Relaxed structures from a DFT study of Cr on Mo's site in free-standing monolayer MoSi2N4

They can include metastable forms and reference structures, such as a clean host or a free molecule. Learned potentials proposed many of the starting structures, and made any amorphous part.

A slab (CrMo35N144Si72, charge -2, net moment 2 μB), relaxed in r2SCAN+rVV10:
252
Lattice="17.3378 0 0 -8.6689 15.015 0 0 0 23" pbc="T T F"
N 1.444 0.836 8.025
N 4.335 0.835 8.017
N 7.224 0.834 8.018
N 10.114 0.834 8.018
N 13.003 0.834 8.019
N 15.893 0.834 8.022
N 0 3.334 8.023
N 2.89 3.338 8.017
N 5.779 3.337 8.02
N 8.669 3.336 8.019
N 11.559 3.336 8.02
N 14.448 3.337 8.019
N -1.445 5.839 8.017
N 1.444 5.84 8.017
N 4.334 5.84 8.018
N 7.224 5.839 8.019
N 10.114 5.839 8.019
N 13.004 5.839 8.018
N -2.89 8.342 8.016
N -0.001 8.342 8.016
N 2.889 8.342 8.016
N 5.778 8.341 8.017
N 8.669 8.341 8.019
N 11.559 8.341 8.017
N -4.336 10.846 8.015
N -1.446 10.845 8.017
N 1.444 10.844 8.016
N 4.334 10.845 8.016
N 7.223 10.843 8.016
N 10.114 10.843 8.017
N -2.892 13.347 8.016
N -0.001 13.346 8.016
N 2.89 13.346 8.017
N 5.783 13.349 8.024
N 8.667 13.346 8.026
N -5.792 13.354 8.039
Si 2.884 1.666 8.529
Si 5.776 1.666 8.529
Si 8.669 1.667 8.527
Si 11.562 1.666 8.528
Si 14.455 1.664 8.53
Si -1.441 4.167 8.529
Si 1.442 4.167 8.53
Si 4.331 4.17 8.529
Si 7.223 4.17 8.528
Si 10.115 4.17 8.527
Si 13.007 4.169 8.528
Si -2.888 6.673 8.526
Si 0 6.672 8.526
Si 2.888 6.673 8.525
Si 5.778 6.674 8.527
Si 8.669 6.675 8.527
Si 11.56 6.674 8.527
Si -4.335 9.179 8.525
Si -1.446 9.177 8.525
Si 1.444 9.176 8.525
Si 4.334 9.178 8.525
Si 7.223 9.179 8.528
Si 10.114 9.179 8.528
Si -5.784 11.685 8.532
Si -2.893 11.68 8.526
Si -0.001 11.678 8.525
Si 2.891 11.679 8.526
Si 5.782 11.683 8.529
Si 8.668 11.684 8.529
Si -4.343 14.182 8.532
Si -1.448 14.18 8.525
Si 1.446 14.18 8.526
Si 4.34 14.18 8.529
Si 0 1.662 8.561
Si -7.241 14.19 8.583
Si 7.231 14.184 8.563
N -0.001 1.65 10.274
N 2.896 1.673 10.255
N 5.783 1.666 10.257
N 8.67 1.668 10.256
N 11.558 1.666 10.257
N 14.45 1.667 10.256
N -1.443 4.172 10.257
N 1.444 4.171 10.256
N 4.335 4.175 10.257
N 7.224 4.171 10.256
N 10.115 4.17 10.256
N 13.005 4.172 10.257
N -2.888 6.675 10.255
N 0 6.677 10.256
N 2.888 6.676 10.255
N 5.779 6.673 10.256
N 8.669 6.673 10.256
N 11.56 6.672 10.256
N -4.332 9.176 10.254
N -1.445 9.176 10.255
N 1.444 9.176 10.255
N 4.331 9.176 10.254
N 7.22 9.173 10.256
N 10.118 9.173 10.256
N -5.779 11.678 10.256
N -2.888 11.677 10.255
N 0 11.678 10.255
N 2.887 11.676 10.255
N 5.779 11.678 10.256
N 8.668 11.668 10.254
N -7.281 14.213 10.297
N -4.334 14.18 10.256
N -1.444 14.178 10.254
N 1.445 14.178 10.255
N 4.335 14.178 10.256
N 7.244 14.194 10.277
Mo 2.89 0.01 11.5
Mo 14.454 -0.001 11.5
Cr 17.289 0.035 11.5
Mo -1.441 2.497 11.5
Mo 1.457 2.495 11.5
Mo 4.337 2.503 11.5
Mo 7.225 2.501 11.5
Mo 10.115 2.501 11.5
Mo 13.007 2.5 11.5
Mo -2.886 5.006 11.5
Mo 0.001 5.006 11.5
Mo 2.886 5.008 11.5
Mo 5.779 5.006 11.5
Mo 8.67 5.004 11.5
Mo 11.561 5.004 11.5
Mo -4.333 7.508 11.5
Mo -1.445 7.509 11.5
Mo 1.445 7.509 11.5
Mo 4.333 7.509 11.5
Mo 7.223 7.507 11.5
Mo 10.115 7.507 11.5
Mo -5.776 10.013 11.5
Mo -2.889 10.01 11.5
Mo 0 10.01 11.5
Mo 2.888 10.009 11.5
Mo 5.775 10.012 11.5
Mo 8.67 10.007 11.5
Mo -4.336 12.513 11.5
Mo -1.444 12.511 11.5
Mo 1.444 12.511 11.5
Mo 4.335 12.511 11.5
Mo 7.238 12.503 11.5
Mo 10.103 12.505 11.5
Mo -2.89 15.01 11.5
Mo 0 15.013 11.5
Mo 2.891 15.011 11.5
N -0.001 1.65 12.726
N 2.896 1.673 12.746
N 5.783 1.666 12.744
N 8.67 1.667 12.744
N 11.558 1.666 12.744
N 14.45 1.667 12.744
N -1.442 4.172 12.744
N 1.444 4.171 12.744
N 4.335 4.175 12.744
N 7.224 4.171 12.744
N 10.115 4.17 12.744
N 13.005 4.172 12.744
N -2.888 6.675 12.745
N 0 6.677 12.745
N 2.888 6.676 12.746
N 5.779 6.673 12.744
N 8.669 6.673 12.744
N 11.56 6.672 12.744
N -4.332 9.176 12.746
N -1.445 9.176 12.745
N 1.444 9.176 12.746
N 4.331 9.176 12.746
N 7.22 9.173 12.744
N 10.118 9.173 12.744
N -5.779 11.678 12.744
N -2.887 11.677 12.745
N 0 11.678 12.745
N 2.887 11.676 12.745
N 5.779 11.678 12.745
N 8.668 11.668 12.746
N -7.281 14.213 12.702
N -4.334 14.18 12.744
N -1.444 14.178 12.746
N 1.445 14.178 12.745
N 4.335 14.178 12.744
N 7.244 14.194 12.723
Si 0 1.662 14.44
Si -7.241 14.19 14.417
Si 7.231 14.185 14.437
Si 2.884 1.666 14.471
Si 5.776 1.666 14.472
Si 8.669 1.667 14.473
Si 11.562 1.666 14.472
Si 14.455 1.665 14.471
Si -1.441 4.167 14.471
Si 1.442 4.167 14.471
Si 4.331 4.17 14.472
Si 7.223 4.17 14.473
Si 10.115 4.17 14.473
Si 13.007 4.169 14.472
Si -2.888 6.673 14.474
Si 0 6.672 14.474
Si 2.888 6.673 14.475
Si 5.778 6.674 14.474
Si 8.669 6.675 14.473
Si 11.56 6.674 14.473
Si -4.335 9.179 14.475
Si -1.446 9.177 14.475
Si 1.444 9.176 14.476
Si 4.334 9.178 14.475
Si 7.223 9.179 14.472
Si 10.114 9.179 14.472
Si -5.784 11.685 14.468
Si -2.893 11.68 14.474
Si -0.001 11.679 14.475
Si 2.891 11.679 14.474
Si 5.782 11.683 14.471
Si 8.668 11.684 14.471
Si -4.343 14.182 14.468
Si -1.448 14.18 14.475
Si 1.446 14.18 14.474
Si 4.34 14.18 14.471
N 1.444 0.836 14.975
N 4.335 0.835 14.983
N 7.224 0.834 14.983
N 10.114 0.834 14.982
N 13.003 0.834 14.982
N 15.893 0.834 14.978
N 0 3.334 14.978
N 2.89 3.338 14.983
N 5.779 3.337 14.981
N 8.669 3.336 14.981
N 11.559 3.336 14.981
N 14.448 3.337 14.982
N -1.445 5.84 14.983
N 1.444 5.84 14.984
N 4.334 5.84 14.983
N 7.224 5.839 14.981
N 10.114 5.839 14.981
N 13.004 5.839 14.982
N -2.89 8.342 14.984
N -0.001 8.342 14.984
N 2.889 8.342 14.985
N 5.778 8.341 14.983
N 8.669 8.341 14.981
N 11.559 8.341 14.983
N -4.336 10.846 14.985
N -1.446 10.845 14.984
N 1.444 10.844 14.984
N 4.334 10.845 14.984
N 7.223 10.843 14.984
N 10.114 10.843 14.983
N -2.892 13.347 14.985
N -0.001 13.347 14.984
N 2.89 13.347 14.983
N 5.783 13.349 14.976
N 8.667 13.347 14.974
N -5.792 13.354 14.961

A slab (CrMo35N144Si72, charge -2, net moment 2 μB), relaxed in r2SCAN+rVV10:
252
Lattice="17.3378 0 0 -8.6689 15.015 0 0 0 23" pbc="T T F"
N 1.444 0.835 8.026
N 4.335 0.834 8.017
N 7.224 0.833 8.017
N 10.114 0.833 8.018
N 13.003 0.833 8.018
N 15.893 0.833 8.021
N 0 3.332 8.023
N 2.89 3.338 8.016
N 5.779 3.336 8.019
N 8.669 3.336 8.019
N 11.559 3.336 8.019
N 14.448 3.336 8.018
N -1.445 5.839 8.017
N 1.444 5.839 8.016
N 4.334 5.839 8.017
N 7.224 5.839 8.019
N 10.114 5.839 8.019
N 13.004 5.839 8.018
N -2.89 8.342 8.016
N -0.001 8.342 8.016
N 2.889 8.342 8.015
N 5.778 8.341 8.017
N 8.669 8.341 8.019
N 11.559 8.341 8.017
N -4.336 10.846 8.016
N -1.446 10.844 8.016
N 1.444 10.844 8.016
N 4.333 10.844 8.016
N 7.223 10.843 8.017
N 10.113 10.843 8.017
N -2.893 13.347 8.015
N -0.001 13.346 8.016
N 2.889 13.346 8.017
N 5.781 13.348 8.022
N 8.667 13.346 8.025
N -5.793 13.354 8.04
Si 2.884 1.665 8.529
Si 5.776 1.666 8.528
Si 8.669 1.666 8.527
Si 11.562 1.666 8.528
Si 14.455 1.664 8.529
Si -1.441 4.166 8.528
Si 1.442 4.166 8.529
Si 4.331 4.169 8.528
Si 7.223 4.17 8.527
Si 10.115 4.17 8.527
Si 13.007 4.168 8.528
Si -2.888 6.672 8.525
Si 0 6.671 8.526
Si 2.888 6.672 8.525
Si 5.778 6.674 8.526
Si 8.669 6.674 8.527
Si 11.56 6.674 8.527
Si -4.335 9.179 8.525
Si -1.446 9.176 8.525
Si 1.444 9.176 8.524
Si 4.334 9.177 8.525
Si 7.223 9.179 8.528
Si 10.114 9.179 8.528
Si -5.785 11.685 8.532
Si -2.893 11.68 8.526
Si -0.001 11.678 8.525
Si 2.891 11.679 8.526
Si 5.781 11.682 8.529
Si 8.668 11.684 8.529
Si -4.343 14.181 8.532
Si -1.449 14.179 8.525
Si 1.446 14.179 8.525
Si 4.34 14.179 8.529
Si 0 1.66 8.562
Si -7.241 14.19 8.584
Si 7.23 14.183 8.56
N -0.002 1.646 10.275
N 2.898 1.673 10.254
N 5.784 1.665 10.256
N 8.67 1.667 10.256
N 11.558 1.665 10.256
N 14.45 1.667 10.256
N -1.442 4.171 10.256
N 1.445 4.171 10.255
N 4.335 4.175 10.256
N 7.224 4.17 10.256
N 10.115 4.17 10.256
N 13.005 4.172 10.256
N -2.888 6.674 10.255
N 0 6.677 10.255
N 2.888 6.675 10.254
N 5.779 6.673 10.255
N 8.669 6.673 10.256
N 11.56 6.672 10.256
N -4.332 9.176 10.254
N -1.444 9.176 10.254
N 1.444 9.176 10.254
N 4.331 9.176 10.254
N 7.22 9.173 10.256
N 10.118 9.173 10.256
N -5.778 11.678 10.256
N -2.887 11.677 10.255
N 0 11.677 10.254
N 2.886 11.676 10.255
N 5.779 11.678 10.255
N 8.669 11.669 10.254
N -7.282 14.213 10.299
N -4.334 14.179 10.256
N -1.444 14.178 10.254
N 1.445 14.178 10.255
N 4.335 14.177 10.256
N 7.239 14.191 10.274
Mo 2.891 0.012 11.5
Mo 14.454 -0.001 11.499
Cr 17.284 0.027 11.501
Mo -1.441 2.497 11.499
Mo 1.459 2.494 11.5
Mo 4.337 2.503 11.5
Mo 7.225 2.501 11.5
Mo 10.115 2.501 11.5
Mo 13.007 2.5 11.5
Mo -2.885 5.005 11.5
Mo 0.002 5.005 11.499
Mo 2.885 5.007 11.5
Mo 5.779 5.005 11.5
Mo 8.67 5.004 11.5
Mo 11.561 5.004 11.5
Mo -4.332 7.508 11.5
Mo -1.444 7.509 11.5
Mo 1.445 7.509 11.5
Mo 4.333 7.508 11.5
Mo 7.223 7.507 11.5
Mo 10.115 7.507 11.5
Mo -5.775 10.012 11.5
Mo -2.888 10.009 11.5
Mo 0 10.01 11.5
Mo 2.888 10.009 11.5
Mo 5.775 10.012 11.5
Mo 8.67 10.007 11.5
Mo -4.336 12.513 11.5
Mo -1.444 12.511 11.5
Mo 1.444 12.511 11.5
Mo 4.335 12.51 11.5
Mo 7.237 12.505 11.5
Mo 10.105 12.506 11.5
Mo -2.89 15.01 11.5
Mo 0 15.012 11.5
Mo 2.891 15.011 11.5
N -0.001 1.644 12.723
N 2.898 1.673 12.746
N 5.784 1.665 12.744
N 8.67 1.667 12.744
N 11.558 1.665 12.743
N 14.45 1.666 12.743
N -1.442 4.171 12.743
N 1.445 4.17 12.744
N 4.335 4.175 12.743
N 7.224 4.17 12.743
N 10.115 4.17 12.744
N 13.005 4.172 12.743
N -2.888 6.674 12.745
N 0 6.676 12.744
N 2.888 6.675 12.745
N 5.779 6.673 12.744
N 8.669 6.673 12.744
N 11.56 6.672 12.744
N -4.332 9.176 12.746
N -1.444 9.176 12.745
N 1.444 9.176 12.745
N 4.331 9.176 12.745
N 7.22 9.173 12.743
N 10.118 9.173 12.744
N -5.778 11.678 12.744
N -2.887 11.677 12.745
N 0 11.677 12.745
N 2.887 11.676 12.744
N 5.779 11.678 12.744
N 8.668 11.669 12.746
N -7.28 14.213 12.703
N -4.334 14.18 12.744
N -1.444 14.178 12.746
N 1.445 14.178 12.745
N 4.335 14.178 12.743
N 7.242 14.192 12.724
Si 0.001 1.66 14.438
Si -7.24 14.19 14.417
Si 7.231 14.184 14.439
Si 2.884 1.666 14.471
Si 5.776 1.666 14.472
Si 8.669 1.666 14.473
Si 11.562 1.666 14.472
Si 14.455 1.664 14.47
Si -1.441 4.166 14.47
Si 1.442 4.166 14.47
Si 4.331 4.169 14.471
Si 7.223 4.17 14.472
Si 10.115 4.17 14.473
Si 13.007 4.169 14.471
Si -2.888 6.672 14.474
Si 0 6.671 14.473
Si 2.888 6.672 14.474
Si 5.778 6.674 14.473
Si 8.669 6.674 14.472
Si 11.56 6.674 14.473
Si -4.335 9.179 14.475
Si -1.445 9.176 14.475
Si 1.444 9.176 14.475
Si 4.334 9.177 14.474
Si 7.224 9.179 14.471
Si 10.114 9.179 14.472
Si -5.784 11.685 14.469
Si -2.893 11.68 14.474
Si -0.001 11.678 14.475
Si 2.891 11.679 14.473
Si 5.782 11.682 14.47
Si 8.668 11.684 14.471
Si -4.343 14.181 14.469
Si -1.448 14.179 14.475
Si 1.446 14.179 14.474
Si 4.34 14.179 14.47
N 1.444 0.835 14.975
N 4.335 0.834 14.983
N 7.224 0.834 14.982
N 10.114 0.833 14.982
N 13.004 0.833 14.981
N 15.893 0.834 14.978
N 0 3.332 14.976
N 2.89 3.338 14.983
N 5.779 3.336 14.98
N 8.669 3.336 14.981
N 11.559 3.336 14.98
N 14.449 3.336 14.981
N -1.444 5.838 14.982
N 1.444 5.839 14.983
N 4.334 5.84 14.982
N 7.224 5.839 14.981
N 10.114 5.839 14.981
N 13.004 5.839 14.981
N -2.89 8.342 14.983
N 0 8.342 14.983
N 2.889 8.342 14.984
N 5.778 8.341 14.982
N 8.669 8.341 14.98
N 11.559 8.341 14.982
N -4.336 10.846 14.985
N -1.446 10.844 14.983
N 1.444 10.844 14.983
N 4.334 10.844 14.983
N 7.223 10.843 14.983
N 10.114 10.843 14.983
N -2.892 13.347 14.985
N -0.001 13.346 14.983
N 2.89 13.346 14.983
N 5.782 13.348 14.977
N 8.667 13.346 14.975
N -5.792 13.354 14.961

A slab (CrMo35N144Si72, charge -2, net moment 2 μB), relaxed in HSE06:
252
Lattice="17.2989 0 0 -8.6494 14.9813 0 0 0 23" pbc="T T F"
N 1.442 0.835 8.037
N 4.326 0.833 8.029
N 7.209 0.832 8.029
N 10.092 0.832 8.03
N 12.975 0.832 8.031
N 15.858 0.832 8.034
N 0.001 3.326 8.034
N 2.884 3.332 8.028
N 5.767 3.33 8.032
N 8.65 3.329 8.031
N 11.534 3.329 8.032
N 14.417 3.329 8.031
N -1.441 5.827 8.029
N 1.441 5.828 8.027
N 4.325 5.827 8.029
N 7.208 5.826 8.031
N 10.092 5.826 8.031
N 12.975 5.826 8.03
N -2.883 8.324 8.028
N -0.001 8.324 8.028
N 2.882 8.324 8.027
N 5.765 8.323 8.029
N 8.649 8.323 8.032
N 11.533 8.323 8.029
N -4.326 10.822 8.027
N -1.443 10.821 8.029
N 1.441 10.82 8.028
N 4.323 10.82 8.027
N 7.206 10.818 8.028
N 10.091 10.819 8.029
N -2.886 13.317 8.027
N -0.001 13.317 8.028
N 2.883 13.317 8.029
N 5.769 13.318 8.034
N 8.648 13.316 8.037
N -5.779 13.324 8.05
Si 2.878 1.663 8.542
Si 5.763 1.663 8.542
Si 8.65 1.663 8.54
Si 11.537 1.662 8.541
Si 14.424 1.66 8.543
Si -1.437 4.157 8.542
Si 1.439 4.158 8.541
Si 4.322 4.161 8.542
Si 7.207 4.161 8.54
Si 10.093 4.161 8.54
Si 12.979 4.159 8.541
Si -2.881 6.658 8.539
Si 0 6.657 8.539
Si 2.881 6.658 8.538
Si 5.765 6.659 8.54
Si 8.65 6.66 8.54
Si 11.534 6.659 8.54
Si -4.325 9.159 8.538
Si -1.442 9.156 8.538
Si 1.441 9.156 8.538
Si 4.324 9.157 8.538
Si 7.207 9.159 8.542
Si 10.091 9.159 8.542
Si -5.772 11.66 8.545
Si -2.887 11.655 8.539
Si -0.001 11.653 8.538
Si 2.884 11.653 8.539
Si 5.768 11.657 8.542
Si 8.649 11.658 8.542
Si -1.445 14.148 8.538
Si 1.443 14.148 8.539
Si 4.331 14.148 8.542
Si -4.334 14.15 8.545
Si 0.001 1.657 8.577
Si -7.225 14.159 8.599
Si 7.215 14.152 8.577
N 0.001 1.649 10.288
N 2.895 1.673 10.267
N 5.773 1.663 10.27
N 8.651 1.664 10.269
N 11.533 1.662 10.27
N 14.417 1.664 10.27
N -1.439 4.164 10.269
N 1.443 4.167 10.268
N 4.326 4.168 10.269
N 7.209 4.162 10.269
N 10.093 4.161 10.269
N 12.976 4.163 10.27
N -2.881 6.661 10.268
N 0 6.663 10.268
N 2.882 6.662 10.267
N 5.766 6.659 10.269
N 8.65 6.657 10.269
N 11.534 6.658 10.269
N -4.321 9.156 10.267
N -1.441 9.156 10.268
N 1.441 9.156 10.267
N 4.321 9.155 10.267
N 7.203 9.151 10.27
N 10.096 9.151 10.27
N 2.88 11.65 10.268
N 5.763 11.648 10.268
N 8.648 11.638 10.267
N -5.765 11.651 10.269
N -2.881 11.651 10.269
N 0 11.651 10.268
N -4.323 14.149 10.269
N -1.44 14.146 10.267
N 1.441 14.146 10.268
N 4.324 14.146 10.269
N -7.266 14.182 10.31
N 7.222 14.157 10.288
Mo 2.887 0.017 11.5
Mo 14.419 -0.001 11.5
Cr 17.241 0.033 11.5
Mo -1.439 2.495 11.5
Mo 1.463 2.497 11.5
Mo 4.33 2.5 11.5
Mo 7.21 2.496 11.5
Mo 10.093 2.495 11.5
Mo 12.978 2.495 11.5
Mo -2.879 4.996 11.5
Mo 0.002 4.996 11.5
Mo 2.881 4.999 11.5
Mo 5.767 4.995 11.5
Mo 8.651 4.993 11.5
Mo 11.535 4.993 11.5
Mo -4.322 7.492 11.5
Mo -1.441 7.493 11.5
Mo 1.442 7.493 11.5
Mo 4.323 7.492 11.5
Mo 7.207 7.49 11.5
Mo 10.093 7.489 11.5
Mo -5.762 9.989 11.5
Mo -2.882 9.987 11.5
Mo 0 9.988 11.5
Mo 2.881 9.987 11.5
Mo 5.761 9.988 11.5
Mo 8.65 9.982 11.5
Mo -4.326 12.486 11.5
Mo -1.441 12.484 11.5
Mo 1.44 12.483 11.5
Mo 4.324 12.482 11.5
Mo 7.219 12.466 11.5
Mo 10.079 12.473 11.5
Mo -2.882 14.977 11.5
Mo 0.001 14.979 11.5
Mo 2.884 14.977 11.5
N 0.001 1.649 12.712
N 2.895 1.673 12.733
N 5.773 1.663 12.73
N 8.651 1.664 12.731
N 11.533 1.662 12.73
N 14.417 1.664 12.73
N -1.439 4.164 12.731
N 1.443 4.167 12.732
N 4.326 4.168 12.73
N 7.209 4.162 12.731
N 10.093 4.161 12.731
N 12.976 4.163 12.73
N -2.881 6.661 12.732
N 0 6.663 12.732
N 2.882 6.662 12.733
N 5.766 6.659 12.731
N 8.65 6.657 12.731
N 11.534 6.658 12.731
N -4.321 9.156 12.733
N -1.441 9.156 12.732
N 1.441 9.156 12.733
N 4.321 9.155 12.733
N 7.203 9.151 12.73
N 10.096 9.151 12.73
N 2.88 11.65 12.732
N 5.763 11.648 12.732
N 8.648 11.638 12.733
N -5.765 11.651 12.731
N -2.881 11.651 12.731
N 0 11.651 12.732
N -4.323 14.149 12.731
N -1.44 14.146 12.733
N 1.441 14.146 12.732
N 4.324 14.146 12.731
N -7.266 14.183 12.69
N 7.222 14.157 12.712
Si 0.001 1.657 14.423
Si -7.225 14.159 14.401
Si 7.215 14.152 14.423
Si 2.878 1.663 14.458
Si 5.763 1.663 14.458
Si 8.65 1.663 14.46
Si 11.537 1.662 14.459
Si 14.424 1.66 14.457
Si -1.437 4.157 14.458
Si 1.439 4.158 14.458
Si 4.322 4.161 14.458
Si 7.207 4.161 14.46
Si 10.093 4.161 14.46
Si 12.979 4.159 14.459
Si -2.881 6.658 14.461
Si 0 6.657 14.461
Si 2.881 6.658 14.462
Si 5.765 6.659 14.46
Si 8.65 6.66 14.46
Si 11.534 6.659 14.46
Si -4.325 9.159 14.462
Si -1.442 9.156 14.462
Si 1.441 9.156 14.462
Si 4.324 9.157 14.462
Si 7.207 9.159 14.458
Si 10.091 9.159 14.458
Si -5.772 11.66 14.455
Si -2.887 11.655 14.461
Si -0.001 11.653 14.462
Si 2.884 11.653 14.461
Si 5.768 11.657 14.458
Si 8.649 11.658 14.458
Si -1.445 14.148 14.462
Si 1.443 14.148 14.461
Si 4.331 14.148 14.458
Si -4.334 14.15 14.455
N -5.779 13.324 14.95
N 1.442 0.835 14.963
N 4.326 0.833 14.971
N 7.209 0.832 14.971
N 10.092 0.832 14.97
N 12.975 0.832 14.969
N 15.858 0.832 14.966
N 0 3.326 14.966
N 2.884 3.332 14.972
N 5.767 3.33 14.968
N 8.65 3.329 14.969
N 11.534 3.329 14.969
N 14.417 3.329 14.969
N -1.441 5.827 14.971
N 1.441 5.828 14.973
N 4.325 5.827 14.971
N 7.208 5.826 14.969
N 10.092 5.826 14.969
N 12.975 5.826 14.97
N -2.883 8.324 14.972
N -0.001 8.324 14.972
N 2.882 8.324 14.973
N 5.765 8.323 14.971
N 8.649 8.323 14.968
N 11.533 8.323 14.971
N -4.326 10.822 14.973
N -1.443 10.821 14.971
N 1.441 10.82 14.972
N 4.323 10.82 14.973
N 7.206 10.818 14.972
N 10.091 10.819 14.971
N -2.886 13.317 14.973
N -0.001 13.317 14.972
N 2.883 13.317 14.971
N 5.769 13.318 14.966
N 8.648 13.316 14.963
